Relaxed surfaces of MoWO6 (P3)

Miller indices refer to the conventional cell with roughly a = 7.3 Å, c = 7.6 Å. A slab's termination, or an adsorbate's site, needn't be the most stable one. Unless it was free, the lattice is the bulk crystal's, which may come from another functional.

A (10-10) slab (6 Mo, 36 O and 6 W atoms), relaxed in r2SCAN+U with the first 19 atoms held:
48
Lattice="7.3708 0 0 0 7.6111 0 0 0 27.572" pbc="T T F"
O 0.026 5.746 12.198
W 0.203 3.999 12.416
Mo 7.073 0.196 12.46
O 7.345 1.924 12.68
O 1.346 3.976 13.819
O 6.052 3.976 13.772
O 1.34 7.459 13.753
O 5.999 7.459 13.81
O 3.711 0.185 15.132
O 3.654 3.656 15.15
Mo 1.972 0.196 15.359
O 1.645 1.924 15.484
O 5.752 1.924 15.529
W 5.409 3.999 15.463
O 5.309 5.746 15.725
W 1.759 3.999 15.814
O 2.036 5.746 15.77
Mo 5.697 0.196 15.875
O 7.344 3.976 16.103
O 2.042 3.872 7.161
O 5.195 7.458 7.16
O 7.211 3.71 8.733
O 0.033 7.539 8.706
Mo 5.581 0.084 8.763
W 1.777 3.908 8.829
O 5.435 1.895 8.924
O 1.799 1.809 8.98
O 1.76 5.71 9.134
O 5.485 5.623 9.217
O 3.629 3.713 9.383
O 3.643 7.533 9.433
Mo 1.857 0.1 9.483
W 5.501 3.851 9.476
O 6.056 0.154 11.047
O 1.24 3.65 11.009
O 1.459 0.164 11.153
O 5.882 3.673 11.178
O 0.011 7.427 16.044
O 2.019 0.116 17.447
O 5.297 3.669 17.464
O 5.127 0.136 17.551
O 2.246 3.699 17.552
O 3.72 5.74 18.393
Mo 3.33 0.125 18.629
W 3.933 3.931 18.611
O 3.637 1.911 18.715
O 4.428 3.909 20.235
O 2.716 7.458 20.162

A (10-10) slab (6 Mo, 36 O and 6 W atoms), relaxed in r2SCAN+U with the first 20 atoms held:
48
Lattice="7.3708 0 0 0 7.6111 0 0 0 26.1935" pbc="T T F"
O 0.026 5.746 10.82
W 0.203 3.999 11.037
Mo 7.073 0.196 11.081
O 7.345 1.924 11.301
O 1.346 3.976 12.44
O 6.052 3.976 12.393
O 1.34 7.459 12.375
O 5.999 7.459 12.431
O 3.711 0.185 13.753
O 3.654 3.656 13.772
Mo 1.972 0.196 13.98
O 1.645 1.924 14.106
W 5.409 3.999 14.084
O 5.752 1.924 14.15
O 5.309 5.746 14.346
W 1.759 3.999 14.436
O 2.036 5.746 14.391
Mo 5.697 0.196 14.496
O 7.344 3.976 14.724
O 0.033 7.459 14.751
O 7.151 0.039 6.904
O 1.914 2.176 7.007
O 1.877 5.528 7.097
O 3.776 0.002 7.199
O 7.231 3.845 7.441
Mo 1.792 0.037 7.504
O 5.405 2.068 7.646
Mo 5.548 0.065 7.728
W 1.694 3.823 7.743
O 5.483 5.67 7.903
W 5.428 3.838 8.171
O 3.574 3.862 8.259
O 1.459 0.122 9.149
O 6.004 0.215 9.554
O 1.342 3.661 9.564
O 5.96 3.681 9.852
O 2.275 0.14 16.008
O 5.159 3.681 16.05
O 5.023 0.168 16.087
O 2.314 3.658 16.095
W 4.001 3.885 17.411
O 3.528 5.647 17.38
Mo 3.171 0.155 17.548
O 3.465 1.978 17.702
O 4.977 7.355 18.681
O 2.024 7.489 18.725
O 4.961 3.861 18.813
O 4.907 0.297 19.798

A (11-21) slab (12 Mo, 72 O and 12 W atoms), relaxed in r2SCAN+U with the first 35 atoms held:
96
Lattice="10.5951 0 0 -2.9037 10.1895 0 0 0 27.8227" pbc="T T F"
Mo 2.912 2.11 11.391
Mo 6.433 6.803 11.355
O 7.806 8.387 11.675
O 1.522 0.571 11.814
O 1.206 3.209 11.94
O -0.102 8.379 12.121
O 5.223 8.232 12.311
O 2.535 7.816 12.461
O 0.641 5.78 12.605
Mo -1.571 9.212 12.629
W -0.172 3.921 12.791
W 3.898 9.287 12.823
O 6.893 6.172 12.925
O 3.409 2.054 13.079
O 9.611 2.415 13.38
O 7.776 0.462 13.518
O 2.169 10.179 13.625
O 7.499 10.036 13.819
O 9.091 5.009 14.004
O -1.822 7.712 14.107
O -0.472 10.004 14.255
O 0.87 3.937 14.543
Mo 3.869 0.741 14.672
W 9.341 0.921 14.74
Mo 8.04 6.237 14.708
O 3.911 8.446 14.678
O 5.243 2.324 14.992
O 6.65 4.698 15.131
O 6.334 7.336 15.257
O 7.929 2.317 15.438
O 2.659 2.169 15.628
O -0.029 1.753 15.778
Mo 6.461 3.15 15.946
O 5.769 9.907 15.922
O 4.329 0.109 16.242
O 1.182 2.359 6.769
O 6.252 9.065 7.181
O 1.042 10.134 8.082
Mo 1.326 3.187 8.217
O 2.726 4.326 8.158
O 4.019 6.71 8.446
O -0.106 4.369 8.5
O 3.639 9.323 8.467
O 8.092 3.701 8.749
Mo 5.522 9.327 8.679
O 5.297 4.338 8.759
O 5.932 1.535 9.024
O 8.89 0.687 9.216
W 6.484 3.174 9.445
Mo 3.766 5.404 9.448
W 2.128 9.947 9.373
O 1.649 2.079 9.53
W -1.384 5.077 9.715
O 6.081 8.019 9.835
O 1.5 8.347 10.041
O 7.617 5.917 10.079
O -0.348 6.43 10.188
O 2.278 5.9 10.469
O 3.945 0.847 10.64
O 3.611 3.546 10.701
O 4.959 5.846 10.88
O 6.539 3.327 11.136
O 9.347 4.107 11.182
O 3.414 9.9 11.177
W 1.242 7.103 11.511
W 1.348 3.27 16.236
W 4.961 8.077 16.174
O 8.551 6.209 16.337
O 4.204 6.468 16.697
O -0.29 4.074 16.921
O 2.382 4.546 16.89
O 5.006 3.932 17.182
O 3.684 9.038 17.275
O 6.235 1.588 17.382
O 7.651 3.864 17.514
O 6.079 8.075 17.767
O 1.364 2.301 18.001
W 4.115 5.194 18.123
Mo 5.617 0.129 18.19
Mo 9.101 4.639 18.237
O -0.131 6.184 18.402
O 1.339 8.801 18.504
O 3.955 1.112 18.823
O 2.72 6.327 18.943
O 5.405 5.879 19.041
O -2.134 8.695 19.12
O 8.044 5.954 19.195
Mo 1.132 7.172 19.201
W 7.142 7.571 19.202
W 2.643 2.217 19.291
O 3.398 3.881 19.405
O -1.042 3.654 19.503
O 6.389 0.126 19.672
O 6.418 7.913 20.731
O 1.975 1.768 20.782
O 0.825 7.273 20.848

A (11-20) slab (9 Mo, 54 O and 9 W atoms), relaxed in r2SCAN+U with the first 24 atoms held:
72
Lattice="7.6111 0 0 0 12.7666 0 0 0 27.1782" pbc="T T F"
O 3.656 5 12.437
O 0.185 5.058 12.425
O 7.459 7.7 12.426
O 3.976 7.765 12.432
O 5.746 3.288 12.71
O 1.924 9.431 12.731
W 3.999 3.026 12.81
W 3.999 9.761 12.846
Mo 0.196 3.438 13.098
Mo 0.196 9.305 13.058
O 5.746 9.716 13.122
O 1.924 3.092 13.153
O 7.459 1.373 13.4
O 0.185 11.397 13.408
O 3.976 1.335 13.453
O 3.656 11.437 13.452
Mo 0.196 0.023 14.474
O 1.924 0.243 14.746
O 3.976 3.666 14.745
O 3.656 9.097 14.741
O 7.459 3.693 14.804
O 0.185 9.079 14.797
O 5.746 12.528 14.798
W 3.999 12.746 14.975
O 3.845 3.421 7.452
O 3.613 9.697 7.697
O 0.166 11.009 8.5
O 7.486 1.264 8.763
O 1.906 2.983 9.171
W 3.882 3.421 9.152
W 3.95 9.276 9.31
O 5.757 9.467 9.298
O 5.72 3.168 9.357
Mo 0.097 2.749 9.498
O 3.903 7.505 9.624
O 7.535 7.66 9.604
Mo 0.152 9.738 9.589
O 0.125 4.947 9.688
O 3.689 5.092 9.697
O 1.932 9.367 9.703
Mo 0.19 6.333 10.748
O 3.689 2.619 11.078
O 5.742 6.161 11.11
O 1.92 6.54 11.055
O 3.955 10.207 11.079
O 0.136 2.473 11.212
O 7.462 10.319 11.223
W 3.991 6.36 11.282
O 7.508 1.312 16.145
O 3.931 1.367 16.141
O 3.676 11.387 16.142
O 0.14 11.454 16.132
W 3.91 3.401 16.483
W 3.874 9.368 16.472
O 5.618 9.691 16.67
O 2.009 3.006 16.776
Mo 0.145 2.865 16.928
O 5.624 3.18 16.941
Mo 0.179 9.893 16.934
O 0.058 4.954 17.021
O 7.552 7.812 17.021
O 2.018 9.648 17.047
O 3.695 5.028 17.215
O 3.83 7.738 17.221
Mo 7.598 6.382 18.033
O 7.451 10.212 18.539
O 0.032 2.558 18.565
O 5.95 6.328 18.878
O 1.485 6.428 18.894
W 3.997 6.365 18.916
O 3.714 5.02 19.921
O 3.751 7.708 19.93
